Relaxed structures from a DFT study of the reaction MoO2Br2* → MoO2Br* + Br* on Mo(110) precovered with 7.1 CH3 per nm²

They can include metastable forms and reference structures, such as a clean host or a free molecule. Learned potentials proposed many of the starting structures, and made any amorphous part.

A slab (C8H24Mo64), relaxed in rev-vdW-DF2 with the first 32 atoms held:
96
Lattice="10.9074 0 0 -3.6358 10.2836 0 0 0 25" pbc="T T F"
Mo 0 0 6
Mo 2.727 0 6
Mo 5.454 0 6
Mo 8.181 0 6
Mo -0.909 2.571 6
Mo 1.818 2.571 6
Mo 4.545 2.571 6
Mo 7.272 2.571 6
Mo -1.818 5.142 6
Mo 0.909 5.142 6
Mo 3.636 5.142 6
Mo 6.363 5.142 6
Mo -2.727 7.713 6
Mo 0 7.713 6
Mo 2.727 7.713 6
Mo 5.454 7.713 6
Mo 0.909 1.285 8.226
Mo 3.636 1.285 8.226
Mo 6.363 1.285 8.226
Mo 9.089 1.285 8.226
Mo 0 3.856 8.226
Mo 2.727 3.856 8.226
Mo 5.454 3.856 8.226
Mo 8.181 3.856 8.226
Mo -0.909 6.427 8.226
Mo 1.818 6.427 8.226
Mo 4.545 6.427 8.226
Mo 7.272 6.427 8.226
Mo -1.818 8.998 8.226
Mo 0.909 8.998 8.226
Mo 3.636 8.998 8.226
Mo 6.363 8.998 8.226
Mo 4.506 2.573 10.449
Mo 3.626 5.137 10.45
Mo -2.723 7.716 10.432
Mo -0.899 10.274 10.447
Mo 8.182 0.016 10.505
Mo 10.903 0.001 10.457
Mo -0.903 2.577 10.479
Mo 1.835 2.572 10.452
Mo 7.271 2.568 10.471
Mo 0.936 5.129 10.464
Mo 6.356 5.135 10.46
Mo 9.089 5.118 10.468
Mo 0.019 7.704 10.454
Mo 2.732 7.728 10.451
Mo 5.444 7.722 10.472
Mo 1.832 10.281 10.465
Mo 0.882 1.214 12.567
Mo 3.648 1.315 12.636
Mo 6.324 1.323 12.581
Mo -0.041 3.807 12.623
Mo 5.509 3.932 12.6
Mo 1.815 6.337 12.609
Mo 7.28 6.426 12.623
Mo -0.888 6.465 12.591
Mo 4.543 6.51 12.587
Mo 0.924 8.943 12.625
Mo -1.77 8.963 12.601
Mo 6.47 8.974 12.613
Mo 9.055 1.21 12.699
Mo 8.242 3.887 12.735
Mo 2.748 3.841 12.78
Mo 3.58 8.941 12.766
C 10.476 0.368 14.389
C 6.874 4.801 14.394
C -0.621 8.171 14.382
C 7.284 0.617 14.458
H 0.641 0.697 14.594
C 3.227 2.447 14.649
C -1.223 3.758 14.645
H 5.788 4.524 14.608
C 2.123 5.142 14.631
C 4.271 7.716 14.626
H 6.904 5.914 14.652
H 1.755 6.216 14.702
H 4.586 6.634 14.707
H -0.655 7.098 14.728
H 0.39 8.545 14.728
H 6.866 9.554 14.678
H 6.38 1.21 14.778
H 3.628 1.389 14.75
H -0.184 3.35 14.772
H 3.495 9.897 14.904
H 8.123 1.069 15.008
H -1.356 8.702 15.028
H 9.933 0.84 15.224
H 2.28 2.431 15.211
H 3.962 3.044 15.211
H 9.078 2.996 15.16
H 7.411 4.343 15.237
H 1.361 4.59 15.198
H -1.282 4.694 15.223
H 3.052 5.147 15.221
H 3.355 7.75 15.242
H 5.076 8.253 15.153
